Relaxed point defects in ZnSnIn2N4 (Pmn21)

Each is one defect in a periodic cell, named by the atoms that it adds and removes. Nearby atoms may have rearranged, and its site needn't be the most stable one. Unless it was free, the lattice is the bulk crystal's, which may come from another functional.

One interstitial N atom (In16N33Sn8Zn8, charge -2, atomic moments summing to 0.8 μB), loosely relaxed in r2SCAN:
65
Lattice="6.915 5.9987 -5.5981 6.915 -5.9987 -5.5981 -6.915 5.9987 -5.5981" pbc="T T T"
N 6.862 5.008 -14.792
In 5.168 3.94 -14.049
In 8.616 4.08 -13.999
Zn 3.459 6.943 -13.99
N 3.46 0.928 -11.972
N 6.878 0.962 -11.915
N 10.375 1.001 -11.894
N 1.655 4.088 -11.938
N 5.264 4.088 -11.937
N 3.459 6.89 -11.947
N 8.654 4.073 -11.825
N 1.734 10.029 -11.819
In 8.613 2 -11.191
Sn 3.46 4.924 -11.164
Zn 0.014 4.999 -11.195
Zn 6.906 4.998 -11.194
In 1.778 7.958 -11.155
In 1.793 2.054 -11.091
In 5.127 2.054 -11.091
N 3.459 3.185 -9.928
N 6.972 -0.99 -9.193
N 10.374 -0.969 -9.176
N 3.459 -0.929 -9.14
N 0.031 5.027 -9.135
N 6.888 5.027 -9.134
N 3.46 5.406 -9.06
N -1.733 7.879 -9.092
N -1.783 1.931 -9.027
N 8.701 1.931 -9.027
N 1.697 8.01 -8.989
N 1.554 1.803 -8.904
N 5.363 1.803 -8.904
In 8.666 -2.06 -8.451
In 1.832 3.966 -8.496
In 5.087 3.965 -8.496
In 5.218 -1.918 -8.401
Zn 3.459 1.051 -8.445
In -1.7 3.99 -8.392
In 8.619 3.99 -8.392
Sn -0.002 6.956 -8.39
Sn -0.133 0.885 -8.343
Sn 7.051 0.885 -8.343
Zn 3.459 7.208 -8.312
N 3.46 0.942 -6.364
N 6.957 -5.037 -6.317
N -0.049 0.927 -6.269
N 6.968 0.928 -6.269
N 1.745 4.06 -6.292
N 5.175 4.06 -6.292
N 5.181 -1.925 -6.226
N -1.728 4.03 -6.221
In 1.714 1.986 -5.675
In 5.205 1.986 -5.674
Sn 3.46 5.04 -5.651
In 5.222 -3.998 -5.593
Sn 3.46 -0.962 -5.584
In -1.774 1.959 -5.557
Sn -3.455 5.03 -5.617
Zn 0.013 5.019 -5.637
Zn 6.907 5.019 -5.637
N 3.459 -0.983 -3.514
N 1.736 1.879 -3.495
N -1.693 2.011 -3.391
Sn 0.006 0.957 -2.792
Zn 3.459 0.958 -2.814

One interstitial Sn atom (In16N32Sn9Zn8, charge +4), loosely relaxed in r2SCAN:
65
Lattice="6.915 5.9987 -5.5981 6.915 -5.9987 -5.5981 -6.915 5.9987 -5.5981" pbc="T T T"
N 6.914 5.067 -14.733
In 5.22 4.01 -13.944
In 8.608 4.011 -13.944
N 6.915 0.911 -11.864
N 3.42 6.903 -11.91
N 1.604 3.979 -11.77
N 5.142 4.055 -11.792
N 8.688 4.055 -11.793
N 1.734 10.065 -11.805
In 1.873 1.764 -11.371
In 5.194 1.998 -11.213
In 8.634 1.999 -11.212
Zn 6.915 4.98 -11.193
In 1.729 8.015 -11.162
Zn -0.001 10.968 -11.169
Sn 3.406 4.982 -11.148
Sn 0.001 3.559 -10.212
N -1.485 2.21 -9.225
N 1.483 2.21 -9.225
N 6.914 5.036 -9.16
N 5.134 2.011 -9.059
N 8.694 2.011 -9.058
N 3.43 5.058 -9.095
N 3.427 -0.92 -9.025
N 10.402 -0.92 -9.023
N -1.711 7.946 -9.006
N 1.708 7.947 -9.004
N 6.914 -0.886 -8.938
N -0.001 4.961 -8.739
In 5.154 -2.052 -8.501
In 8.674 -2.053 -8.5
Sn 6.914 1.165 -8.514
Sn -0.001 0.964 -8.391
In 5.187 4.062 -8.377
In 8.641 4.062 -8.377
Zn -3.396 6.965 -8.423
Zn 3.392 6.964 -8.422
Zn 3.646 0.924 -8.305
Zn 10.182 0.924 -8.304
Sn -0.002 6.987 -8.345
In -1.901 4.051 -8.059
In 1.899 4.051 -8.059
Zn 6.913 -0.766 -6.618
N 6.915 1.134 -6.434
N -3.328 6.823 -6.383
N 3.326 6.823 -6.382
N 6.914 -5.093 -6.312
N -0.001 0.907 -6.333
N 3.495 0.905 -6.313
N 5.31 -2.019 -6.172
N 5.18 4.067 -6.206
N -1.735 3.977 -5.962
N 1.736 3.978 -5.962
In 5.041 -4.232 -5.773
In 5.185 2.016 -5.565
Sn 3.508 -1.015 -5.55
In -1.739 1.861 -5.529
In 1.739 1.861 -5.531
Sn -3.484 4.981 -5.485
Zn 0 5.012 -5.5
Sn 3.485 4.982 -5.483
N 3.483 -0.94 -3.497
N -1.748 1.88 -3.357
N 1.746 1.88 -3.359
Sn -0.001 0.923 -2.782

One interstitial Sn atom (In16N32Sn9Zn8, charge +2), loosely relaxed in r2SCAN:
65
Lattice="6.915 5.9987 -5.5981 6.915 -5.9987 -5.5981 -6.915 5.9987 -5.5981" pbc="T T T"
N 6.913 5.053 -14.736
In 5.214 4.019 -13.955
In 8.613 4.02 -13.956
Zn 3.431 6.976 -13.932
N 3.501 0.886 -11.957
N 10.33 0.888 -11.956
N 1.736 4.028 -11.89
N 3.424 6.925 -11.896
N 6.915 0.958 -11.806
N 5.171 4.065 -11.798
N 8.657 4.065 -11.799
N 1.733 10.037 -11.813
In 1.79 1.83 -11.212
In 5.154 2.011 -11.2
In 8.676 2.011 -11.2
Sn 3.441 5.012 -11.17
Zn 6.914 4.985 -11.178
In 1.723 7.986 -11.159
Zn -0.001 10.945 -11.176
Sn 0.003 3.798 -10.34
N 3.41 -0.919 -9.073
N 10.416 -0.919 -9.07
N 3.416 5.042 -9.096
N 6.915 5.03 -9.145
N -1.769 1.934 -8.977
N 1.768 1.934 -8.978
N 5.115 1.995 -9.049
N 8.714 1.995 -9.049
N -1.714 7.942 -8.987
N 1.713 7.942 -8.987
N 6.913 -0.896 -8.926
N 0.001 5.01 -8.682
In 5.099 -2.068 -8.543
In 8.726 -2.065 -8.536
Sn 6.915 1.185 -8.542
Sn 0 0.961 -8.378
In 5.181 4.047 -8.381
In 8.648 4.046 -8.382
Zn -3.423 6.959 -8.397
Zn 3.422 6.959 -8.396
Zn 3.483 0.977 -8.334
Sn 0 7.014 -8.288
In -1.87 3.959 -8.117
In 1.871 3.959 -8.114
Zn 6.902 -0.798 -6.792
N 6.914 1.106 -6.446
N 6.915 -5.145 -6.301
N 5.175 -1.97 -6.297
N 0.001 0.908 -6.315
N 3.49 0.927 -6.297
N 5.18 4.039 -6.213
N -1.74 4.009 -5.993
N 1.739 4.009 -5.991
In 5.127 -4.166 -5.612
Sn 3.472 -0.986 -5.573
In -1.733 1.881 -5.551
In 5.191 1.988 -5.56
In 1.733 1.882 -5.548
Sn -3.501 5.009 -5.524
Zn -0.001 5.024 -5.521
Sn 3.5 5.011 -5.521
N 3.498 -0.957 -3.499
N -1.736 1.863 -3.392
N 1.734 1.865 -3.389
Sn -0.001 0.925 -2.76

One interstitial Sn atom (In16N32Sn9Zn8, charge +3, atomic moments summing to 0.8 μB), loosely relaxed in r2SCAN:
65
Lattice="6.915 5.9987 -5.5981 6.915 -5.9987 -5.5981 -6.915 5.9987 -5.5981" pbc="T T T"
N 6.914 5.051 -14.733
In 5.217 4.006 -13.955
In 8.611 4.007 -13.956
Zn 3.448 7.001 -13.953
N 3.529 0.863 -11.961
N 10.302 0.864 -11.961
N 3.434 6.92 -11.916
N 6.915 0.93 -11.844
N 1.676 4.014 -11.823
N 5.159 4.058 -11.799
N 8.67 4.058 -11.8
N 1.736 10.047 -11.811
In 1.816 1.793 -11.255
In 5.171 2.003 -11.209
In 8.659 2.003 -11.21
Sn 3.436 5.01 -11.162
Zn 6.915 4.98 -11.182
In 1.733 7.993 -11.173
Zn 0 10.944 -11.171
Sn 0.001 3.754 -10.336
N 5.112 2.003 -9.057
N 8.717 2.003 -9.057
N 3.417 5.048 -9.096
N 6.914 5.038 -9.148
N 3.412 -0.911 -9.047
N 10.416 -0.912 -9.046
N -1.694 2.003 -9.036
N 1.691 2.004 -9.037
N -1.714 7.933 -9.003
N 1.713 7.933 -9.003
N 6.913 -0.884 -8.914
N 0 4.96 -8.705
In 5.113 -2.055 -8.531
In 8.713 -2.054 -8.528
Sn 6.914 1.2 -8.537
Sn -0.001 0.947 -8.367
Zn 3.465 1.003 -8.355
In 5.183 4.054 -8.382
In 8.646 4.054 -8.383
Zn -3.415 6.96 -8.4
Zn 3.413 6.959 -8.4
Sn 0 6.995 -8.325
In -1.889 3.981 -8.088
In 1.889 3.981 -8.086
Zn 6.907 -0.771 -6.783
N 6.914 1.124 -6.445
N 6.915 -5.131 -6.298
N 0 0.905 -6.308
N 3.48 0.922 -6.318
N 5.237 -1.986 -6.226
N 5.179 4.049 -6.213
N -1.737 3.998 -5.974
N 1.737 3.998 -5.973
In 5.099 -4.206 -5.655
Sn 3.478 -0.988 -5.564
In 5.181 1.995 -5.574
In -1.734 1.873 -5.533
In 1.733 1.873 -5.531
Sn -3.496 4.997 -5.504
Zn 0 5.018 -5.512
Sn 3.496 4.999 -5.503
N 3.497 -0.951 -3.497
N -1.741 1.876 -3.369
N 1.739 1.877 -3.367
Sn -0.001 0.929 -2.762

One interstitial In atom (In17N32Sn8Zn8, charge +3), loosely relaxed in r2SCAN:
65
Lattice="6.915 5.9987 -5.5981 6.915 -5.9987 -5.5981 -6.915 5.9987 -5.5981" pbc="T T T"
N 6.92 5.067 -14.777
In 8.606 3.933 -14.044
In 5.189 4.084 -13.953
N 10.373 0.983 -11.956
N 3.46 0.918 -11.938
N 6.917 0.929 -11.891
N 8.661 4.06 -11.889
N 3.46 6.921 -11.949
N 1.711 10.024 -11.864
N 1.713 4.06 -11.774
N 5.209 4.062 -11.773
Zn 6.976 5.033 -11.297
In 1.754 1.977 -11.216
In 5.165 1.977 -11.211
In 8.645 2.011 -11.206
Sn 3.46 5.019 -11.19
In 1.741 7.958 -11.221
Zn 0.031 11.005 -11.218
N -0.21 5.195 -9.252
N 7.141 5.21 -9.257
N 3.458 -1.148 -9.222
N 6.914 -0.927 -9.181
N 10.376 -0.898 -9.104
N 3.463 4.942 -9.079
N -1.716 1.955 -9.048
N 1.786 1.999 -8.997
N 5.137 2.024 -8.998
N 8.628 1.956 -9.044
N 1.724 7.871 -9.049
N -1.751 8.019 -8.953
In 1.443 4.211 -8.627
In 5.49 4.223 -8.636
Zn 3.397 0.609 -8.541
In 5.227 -2.052 -8.445
In 8.644 -1.908 -8.356
Sn 0.004 0.99 -8.417
Sn 6.9 0.995 -8.417
Zn 10.371 1.02 -8.397
In -1.791 4.008 -8.424
In 8.711 4.01 -8.424
Zn -3.457 7.009 -8.386
Sn -0.037 7.038 -8.352
Zn 3.46 6.961 -8.389
In 3.482 2.863 -7.554
N -0.006 0.945 -6.362
N 6.923 0.94 -6.361
N 3.455 0.993 -6.357
N 1.856 3.972 -6.37
N 5.076 3.977 -6.363
N 6.916 -5.068 -6.293
N 5.176 -1.937 -6.29
N -1.705 4.025 -6.266
Zn 6.863 -0.97 -5.694
Sn -3.454 4.972 -5.679
In 5.187 -3.986 -5.612
Sn 3.461 -0.986 -5.637
In -1.739 1.961 -5.618
Zn -0.025 5.006 -5.62
In 1.622 1.937 -5.463
In 5.299 1.932 -5.459
Sn 3.462 5.12 -5.55
N 3.461 -0.882 -3.575
N -1.722 1.881 -3.447
N 1.756 2.028 -3.356
Sn 0.042 1.049 -2.754

One interstitial In atom (In17N32Sn8Zn8, charge +1), loosely relaxed in r2SCAN:
65
Lattice="6.915 5.9987 -5.5981 6.915 -5.9987 -5.5981 -6.915 5.9987 -5.5981" pbc="T T T"
N 6.962 5.074 -14.731
In 5.174 4.089 -14.054
In 8.583 3.892 -13.975
Zn 3.463 7 -13.979
N 6.957 0.908 -11.99
N 10.374 0.938 -11.993
N 3.462 1.024 -11.857
N 1.712 4.137 -11.888
N 5.206 4.14 -11.897
N 3.46 6.956 -11.932
N 8.657 4.034 -11.809
N 1.73 10.07 -11.808
In 5.307 2.068 -11.363
In 1.618 2.066 -11.347
In 8.655 1.955 -11.186
Sn 3.461 5.036 -11.231
Zn 6.938 5.036 -11.238
In 1.736 7.991 -11.217
Zn 0.044 11.033 -11.159
N 3.45 -1.172 -9.151
N 10.373 -0.881 -9.161
N 1.358 2.251 -9.192
N 5.605 2.29 -9.215
N -0.153 5.152 -9.22
N 7.078 5.172 -9.219
N 6.868 -0.92 -9.136
N 3.462 4.818 -9.129
N 1.74 7.861 -9.059
N -1.786 1.936 -9.028
N 8.712 1.934 -9.027
In 3.486 2.419 -8.953
N -1.773 8.016 -9.029
In 5.239 -2.088 -8.377
In 8.655 -1.902 -8.448
Sn -0.055 0.996 -8.4
Sn 6.974 1.001 -8.406
In -1.732 3.976 -8.363
In 8.648 3.977 -8.369
Zn -3.457 7.028 -8.372
Sn -0.058 7.03 -8.448
Zn 3.461 6.955 -8.411
In 1.478 4.26 -8.301
In 5.45 4.286 -8.293
Zn 3.413 0.219 -7.926
N 6.881 -5.088 -6.385
N 0.014 0.97 -6.339
N 6.9 0.968 -6.344
N 5.175 -1.965 -6.211
N 3.451 0.849 -6.154
N -1.731 4.072 -6.205
N 1.706 4.084 -6.19
N 5.209 4.084 -6.186
In 5.177 -4.043 -5.589
Zn 6.892 -0.964 -5.643
In -1.736 1.994 -5.611
In 1.719 2.011 -5.589
In 5.191 2.006 -5.598
Zn -0.04 5.033 -5.565
Sn 3.456 5.046 -5.612
Sn -3.459 5.06 -5.615
Sn 3.46 -1.093 -5.414
N -1.736 1.875 -3.453
N 3.46 -0.935 -3.384
N 1.78 2.028 -3.424
Sn 0.064 1.048 -2.843

One interstitial In atom (In17N32Sn8Zn8, charge +2, atomic moments summing to 0.7 μB), loosely relaxed in r2SCAN:
65
Lattice="6.915 5.9987 -5.5981 6.915 -5.9987 -5.5981 -6.915 5.9987 -5.5981" pbc="T T T"
N 6.964 5.074 -14.735
In 5.175 4.095 -14.051
In 8.583 3.888 -13.984
Zn 3.46 7.005 -13.984
N 6.955 0.916 -11.983
N 10.375 0.939 -11.992
N 1.71 4.138 -11.887
N 5.211 4.139 -11.892
N 3.46 6.952 -11.932
N 3.461 1.031 -11.845
N 8.663 4.043 -11.815
N 1.733 10.07 -11.808
In 1.618 2.071 -11.358
In 5.305 2.072 -11.366
In 8.66 1.962 -11.194
Sn 3.461 5.031 -11.233
Zn 6.942 5.039 -11.242
In 1.737 7.99 -11.219
Zn 0.047 11.036 -11.164
N 3.454 -1.172 -9.16
N 10.373 -0.878 -9.156
N 1.395 2.244 -9.179
N 5.543 2.262 -9.19
N -0.154 5.153 -9.22
N 7.075 5.163 -9.22
N 6.867 -0.921 -9.139
N 3.461 4.775 -9.132
N 1.737 7.857 -9.059
N -1.768 1.937 -9.03
N 8.69 1.937 -9.031
In 3.472 2.392 -8.959
N -1.772 8.021 -9.024
In 5.244 -2.097 -8.384
In 8.655 -1.9 -8.448
Sn -0.046 0.99 -8.397
Sn 6.964 0.993 -8.4
In -1.734 3.98 -8.364
In 8.651 3.981 -8.367
Zn -3.456 7.037 -8.366
Sn -0.062 7.03 -8.444
Zn 3.46 6.962 -8.409
In 1.478 4.278 -8.298
In 5.445 4.29 -8.294
Zn 3.424 0.169 -7.901
N 6.882 -5.082 -6.381
N 0.018 0.973 -6.338
N 6.899 0.971 -6.341
N 5.173 -1.957 -6.215
N 3.455 0.876 -6.173
N -1.73 4.071 -6.207
N 1.712 4.086 -6.193
N 5.206 4.086 -6.191
In 5.175 -4.037 -5.595
Zn 6.892 -0.961 -5.644
In -1.735 1.992 -5.616
In 1.714 2.02 -5.584
In 5.202 2.017 -5.591
Zn -0.042 5.037 -5.568
Sn 3.458 5.049 -5.607
Sn -3.457 5.06 -5.622
Sn 3.462 -1.081 -5.414
N -1.734 1.867 -3.456
N 3.46 -0.924 -3.385
N 1.777 2.027 -3.421
Sn 0.066 1.041 -2.842

N in place of one Zn atom (In16N33Sn8Zn7, charge +1), loosely relaxed in r2SCAN:
64
Lattice="6.915 5.9987 -5.5981 6.915 -5.9987 -5.5981 -6.915 5.9987 -5.5981" pbc="T T T"
N 6.917 5.048 -14.749
In 5.166 4.081 -13.953
In 8.667 4.08 -13.953
N 3.462 6.936 -11.957
N 3.48 0.912 -11.937
N 6.917 0.926 -11.942
N 10.355 0.915 -11.937
N 1.996 3.907 -11.913
N 5.259 4.051 -11.787
N 8.578 4.051 -11.788
N 1.73 10.017 -11.824
In 1.734 1.961 -11.231
In 5.184 1.98 -11.184
In 8.649 1.98 -11.183
Sn 3.51 5.008 -11.206
Zn 6.918 5.017 -11.171
Zn 0.005 11.001 -11.192
In 1.85 8.016 -11.099
N -0.001 5.492 -10.933
N 0 5.395 -9.591
N 6.916 -1.009 -9.154
N 3.475 -0.932 -9.159
N 10.358 -0.932 -9.161
N 6.915 5.043 -9.126
N 3.465 5.069 -9.125
N -1.718 1.937 -9.049
N 1.719 1.938 -9.049
N 5.229 1.905 -8.96
N 8.602 1.904 -8.959
N -1.782 8.011 -8.966
N 1.784 8.01 -8.967
In -1.767 3.985 -8.487
In 1.769 3.986 -8.49
In 5.17 -2.026 -8.383
In 8.664 -2.027 -8.385
Sn 0.001 0.962 -8.412
Zn 3.473 0.971 -8.413
Zn 10.359 0.971 -8.414
In 5.205 3.997 -8.391
In 8.626 3.997 -8.393
Zn 3.492 6.989 -8.371
Sn 0.001 7.16 -8.388
Sn 6.915 0.858 -8.341
N 3.457 0.937 -6.358
N 6.917 -5.088 -6.341
N 4.932 -2.085 -6.31
N 0.002 0.928 -6.346
N -1.691 4.055 -6.32
N 1.697 4.056 -6.322
N 5.192 4.02 -6.225
N 6.915 0.705 -5.922
In 5.187 -4.035 -5.632
Sn 3.411 -0.991 -5.607
In -1.705 1.989 -5.634
In 1.708 1.99 -5.637
Sn -3.431 5.007 -5.622
Zn 0.004 5.003 -5.624
Sn 3.437 5.009 -5.624
In 5.067 2.02 -5.499
N 3.453 -0.931 -3.526
N -1.725 1.919 -3.474
N 1.727 1.918 -3.476
Sn 0.002 0.97 -2.815
Zn 3.425 0.99 -2.772

N in place of one Zn atom (In16N33Sn8Zn7, charge +3), loosely relaxed in r2SCAN:
64
Lattice="6.915 5.9987 -5.5981 6.915 -5.9987 -5.5981 -6.915 5.9987 -5.5981" pbc="T T T"
N 6.931 5.045 -14.742
In 8.651 4.007 -14.001
In 5.189 4.052 -13.977
N 6.917 0.897 -11.998
N 3.462 6.91 -11.953
N 3.47 0.868 -11.929
N 10.411 1.022 -11.926
N 1.903 3.958 -11.865
N 5.281 4.025 -11.808
N 8.702 4.013 -11.825
N 1.711 9.953 -11.785
In 5.179 1.949 -11.22
In 1.763 1.972 -11.23
In 8.626 1.953 -11.174
Sn 3.511 4.976 -11.22
Zn 6.94 5.005 -11.193
Zn 0.02 10.991 -11.184
In 1.771 7.888 -11.149
N -0.315 5.242 -9.714
N 6.968 -1.003 -9.193
N 10.386 -0.932 -9.165
N 6.928 5.053 -9.153
N 3.486 -0.972 -9.101
N 1.707 1.915 -9.05
N 3.48 5.09 -9.134
N -1.73 1.934 -9.023
N 5.184 1.904 -8.999
N 1.729 7.923 -9.017
N -1.796 7.971 -9.017
N 8.582 1.889 -8.949
In 1.864 3.929 -8.468
Sn -0.042 7.064 -8.458
In 5.249 -1.965 -8.432
In 8.7 -2.01 -8.365
Sn 6.864 0.862 -8.409
Sn -0.001 0.95 -8.378
Zn 3.442 0.962 -8.417
Zn 10.357 0.954 -8.399
In -1.805 3.975 -8.432
In 5.22 4.001 -8.428
In 8.59 3.972 -8.354
Zn -3.503 6.99 -8.356
Zn 3.475 6.998 -8.376
N 3.397 0.986 -6.364
N 6.94 -5.072 -6.336
N -0.011 0.928 -6.312
N -1.701 4.031 -6.279
N 1.737 4.106 -6.327
N 5.207 4.063 -6.257
N 6.711 0.538 -6.09
N 5.469 -1.499 -6.031
Zn 0.009 4.992 -5.655
In 5.267 -4.061 -5.553
In -1.737 1.972 -5.592
In 1.664 2.053 -5.607
In 5.027 2.072 -5.553
Sn -3.451 4.965 -5.594
Sn 3.473 5.065 -5.626
Sn 3.345 -0.866 -5.524
N 6.297 -0.6 -5.428
N 3.402 -0.943 -3.483
N 1.728 1.937 -3.457
N -1.729 1.969 -3.384
Sn 0.015 0.969 -2.809

N in place of one Zn atom (In16N33Sn8Zn7, charge -1), loosely relaxed in r2SCAN:
64
Lattice="6.915 5.9987 -5.5981 6.915 -5.9987 -5.5981 -6.915 5.9987 -5.5981" pbc="T T T"
N 6.901 5.056 -14.738
In 5.177 4.014 -13.975
In 8.608 4.005 -13.957
N 10.297 0.932 -11.951
N 2.051 3.856 -11.958
N 3.419 0.928 -11.932
N 6.855 0.957 -11.907
N 3.417 6.933 -11.934
N 5.241 4.082 -11.808
N 8.539 4.058 -11.803
N 1.679 10.088 -11.787
In 1.692 1.964 -11.169
In 5.123 2.01 -11.219
In 8.578 1.995 -11.215
Sn 3.486 5.011 -11.186
Zn 6.902 5.02 -11.154
In 1.702 7.997 -11.176
N 7.003 -0.884 -9.227
N 3.434 -0.957 -9.098
N 10.39 -0.917 -9.134
N 5.127 1.937 -9.055
N 8.648 1.972 -9.057
N 3.437 5.057 -9.114
N 6.864 5.066 -9.091
N -1.759 1.948 -8.969
N 1.722 1.91 -8.997
N -1.774 7.946 -9.009
N 1.687 7.942 -9.011
N -0.055 5.007 -8.863
In 5.252 -1.968 -8.784
In 8.682 -2 -8.431
Sn -0.022 0.968 -8.387
Sn 6.903 1.033 -8.439
Zn 10.329 0.984 -8.391
In 1.702 3.995 -8.401
In 5.15 3.987 -8.371
In 8.587 4.012 -8.356
Sn -0.046 6.952 -8.39
Zn 3.4 6.976 -8.392
Zn 3.45 0.953 -8.347
In -1.79 4.015 -8.309
N 6.11 -1.63 -6.594
N 6.89 1.265 -6.447
N 6.786 -4.981 -6.262
N 3.472 0.777 -6.299
N -0.013 0.931 -6.317
N 1.757 3.973 -6.207
N 5.14 4.052 -6.21
N -1.769 4.026 -6.1
N 6.891 -1.087 -5.961
Zn 0.045 5.019 -5.684
In -1.756 1.928 -5.621
In 1.757 1.888 -5.59
In 5.132 1.954 -5.584
Sn -3.515 5.036 -5.592
Sn 3.433 5.022 -5.596
Zn 6.846 5.023 -5.579
In 5.014 -3.93 -5.535
Sn 3.474 -1.202 -5.536
N 3.396 -0.933 -3.447
N -1.767 1.933 -3.418
N 1.671 1.919 -3.43
Zn 3.411 0.982 -2.787
Sn -0.045 0.98 -2.742

N in place of one Zn atom (In16N33Sn8Zn7, charge -3), loosely relaxed in r2SCAN:
64
Lattice="6.915 5.9987 -5.5981 6.915 -5.9987 -5.5981 -6.915 5.9987 -5.5981" pbc="T T T"
N 6.897 4.998 -14.751
In 5.159 3.981 -14.007
In 8.642 3.986 -13.996
N 10.307 0.936 -11.985
N 3.387 6.894 -11.987
N 3.462 0.886 -11.92
N 6.869 0.945 -11.88
N 1.957 3.844 -11.915
N 5.221 4.082 -11.847
N 8.568 4.084 -11.842
N 1.78 10.105 -11.709
In 8.613 2.019 -11.257
In 1.703 1.898 -11.205
In 5.128 2.018 -11.241
Sn 3.447 4.976 -11.204
Zn 6.904 4.998 -11.181
In 1.715 7.995 -11.19
N 6.889 -0.96 -9.16
N 10.345 -0.972 -9.123
N -1.76 1.913 -9.135
N 5.092 1.913 -9.106
N 8.662 1.93 -9.122
N 3.434 4.984 -9.13
N 6.891 4.976 -9.115
N 3.544 -1.048 -9.029
N 1.727 1.849 -9.026
N -1.763 7.896 -9.028
N 1.678 7.89 -9.024
N -0.047 4.947 -8.787
Sn -0.049 0.938 -8.453
Sn 6.886 1.008 -8.522
Zn 10.341 0.962 -8.456
In 8.602 -2.024 -8.399
Zn 3.463 0.888 -8.352
In 1.714 3.928 -8.394
In 5.168 3.938 -8.355
In -1.824 3.953 -8.369
Sn -0.041 6.902 -8.361
Zn 3.421 6.912 -8.425
In 5.27 -2.176 -8.271
In 8.573 3.928 -8.273
N 6.885 1.89 -6.718
N -0.014 0.91 -6.379
N 6.839 -5.1 -6.307
N 3.468 0.813 -6.29
N 6.028 -0.865 -6.154
N -1.742 3.97 -6.187
N 1.734 3.976 -6.198
N 5.09 4.112 -6.201
In 5.096 -3.817 -5.78
N 6.94 -0.409 -5.648
In -1.765 1.895 -5.649
In 1.734 1.889 -5.606
In 5.116 2.02 -5.609
Zn -0.011 4.962 -5.638
Zn 6.878 4.978 -5.599
Sn 3.392 5.058 -5.586
Sn 3.503 -1.17 -5.501
Sn -3.394 5 -5.512
N -1.772 1.778 -3.531
N 3.345 -0.961 -3.408
N 1.671 1.891 -3.44
Sn -0.046 0.907 -2.789
Zn 3.394 0.943 -2.767

N in place of one Zn atom (In16N33Sn8Zn7, charge +2, atomic moments summing to 0.8 μB), loosely relaxed in r2SCAN:
64
Lattice="6.915 5.9987 -5.5981 6.915 -5.9987 -5.5981 -6.915 5.9987 -5.5981" pbc="T T T"
N 6.93 5.05 -14.739
In 5.185 4.045 -13.993
In 8.646 3.996 -13.996
N 6.918 0.904 -11.981
N 3.469 6.913 -11.966
N 3.474 0.858 -11.926
N 10.423 1.04 -11.924
N 1.906 3.96 -11.852
N 5.289 4.013 -11.82
N 8.7 4.022 -11.818
N 1.705 9.937 -11.775
In 5.183 1.941 -11.2
In 1.77 1.956 -11.229
In 8.631 1.959 -11.169
Sn 3.537 4.979 -11.231
Zn 6.954 5.007 -11.194
In 1.746 7.85 -11.155
Zn 0.008 10.994 -11.186
N -0.196 5.167 -9.627
N 6.962 -1.003 -9.173
N 10.38 -0.934 -9.187
N 3.485 -0.971 -9.085
N 1.703 1.938 -9.051
N 6.917 5.047 -9.148
N 3.481 5.09 -9.148
N 5.193 1.896 -8.984
N -1.728 1.951 -9.03
N 1.71 7.911 -9.016
N -1.801 7.968 -9.015
N 8.583 1.892 -8.947
In 1.734 4.021 -8.598
In 5.249 -1.961 -8.38
In 8.704 -2.014 -8.365
Sn 6.876 0.859 -8.37
Sn -0.004 0.964 -8.385
Zn 3.424 0.982 -8.406
Zn 10.369 0.966 -8.418
In -1.791 3.999 -8.425
In 5.195 3.997 -8.423
Sn -0.061 7.041 -8.447
Zn 3.467 6.998 -8.38
In 8.593 3.977 -8.349
N 3.388 0.988 -6.358
N 1.718 4.132 -6.392
N 6.936 -5.072 -6.341
N -0.015 0.934 -6.315
N -1.705 4.037 -6.267
N 5.202 4.054 -6.252
N 6.714 0.573 -6.073
N 5.435 -1.569 -6.01
Sn 3.462 5.067 -5.659
In 5.28 -3.991 -5.569
In -1.74 1.979 -5.588
In 5.049 2.041 -5.562
In 1.668 2.082 -5.647
Sn -3.457 4.953 -5.577
Zn 0.009 4.998 -5.634
Sn 3.371 -0.871 -5.526
N 6.395 -0.68 -5.42
N 3.399 -0.945 -3.478
N 1.722 1.942 -3.48
N -1.732 1.977 -3.382
Sn 0.012 0.97 -2.816
Zn 3.408 0.99 -2.769

N in place of one Zn atom (In16N33Sn8Zn7, charge -2, atomic moments summing to 0.7 μB), loosely relaxed in r2SCAN:
64
Lattice="6.915 5.9987 -5.5981 6.915 -5.9987 -5.5981 -6.915 5.9987 -5.5981" pbc="T T T"
N 6.887 5.013 -14.755
In 5.154 3.983 -14.01
In 8.617 3.983 -14
N 10.307 0.941 -11.982
N 3.397 6.901 -11.963
N 3.458 0.883 -11.943
N 6.864 0.936 -11.88
N 2.006 3.814 -11.941
N 5.23 4.076 -11.847
N 8.562 4.064 -11.845
N 1.76 10.116 -11.737
In 8.604 2.005 -11.252
In 1.712 1.898 -11.194
In 5.122 2.013 -11.244
Sn 3.461 4.974 -11.206
Zn 6.904 4.994 -11.178
N 0.138 5.438 -11.229
In 1.71 8.003 -11.188
N 6.899 -0.965 -9.152
N 3.492 -1.021 -9.051
N 10.345 -0.96 -9.123
N -1.766 1.914 -9.089
N 5.092 1.905 -9.106
N 8.659 1.92 -9.119
N 3.44 4.995 -9.131
N 6.882 4.986 -9.116
N 1.718 1.861 -9.017
N -1.764 7.899 -9.033
N 1.675 7.894 -9.025
N -0.051 4.957 -8.796
Sn 6.885 1.005 -8.51
In 5.222 -2.116 -8.362
In 8.624 -2.039 -8.407
Sn -0.047 0.94 -8.432
Zn 3.45 0.91 -8.362
Zn 10.332 0.962 -8.436
In 1.713 3.943 -8.399
In 5.169 3.93 -8.353
Sn -0.047 6.91 -8.36
Zn 3.411 6.91 -8.418
In 8.568 3.921 -8.297
In -1.81 3.955 -8.346
N 6.889 1.855 -6.701
N -0.021 0.911 -6.358
N 6.829 -5.059 -6.307
N 3.467 0.818 -6.303
N 6.092 -0.819 -6.166
N -1.744 3.979 -6.165
N 1.73 3.98 -6.199
N 5.088 4.111 -6.201
In 5.082 -3.867 -5.707
In -1.763 1.91 -5.625
In 1.732 1.895 -5.608
In 5.126 2.013 -5.612
Zn -0.009 4.962 -5.631
Zn 6.863 4.986 -5.602
Sn 3.391 5.056 -5.585
Sn 3.469 -1.154 -5.536
Sn -3.415 5.008 -5.535
N -1.766 1.824 -3.48
N 3.366 -0.986 -3.447
N 1.677 1.879 -3.446
Sn -0.037 0.909 -2.786
Zn 3.406 0.929 -2.793
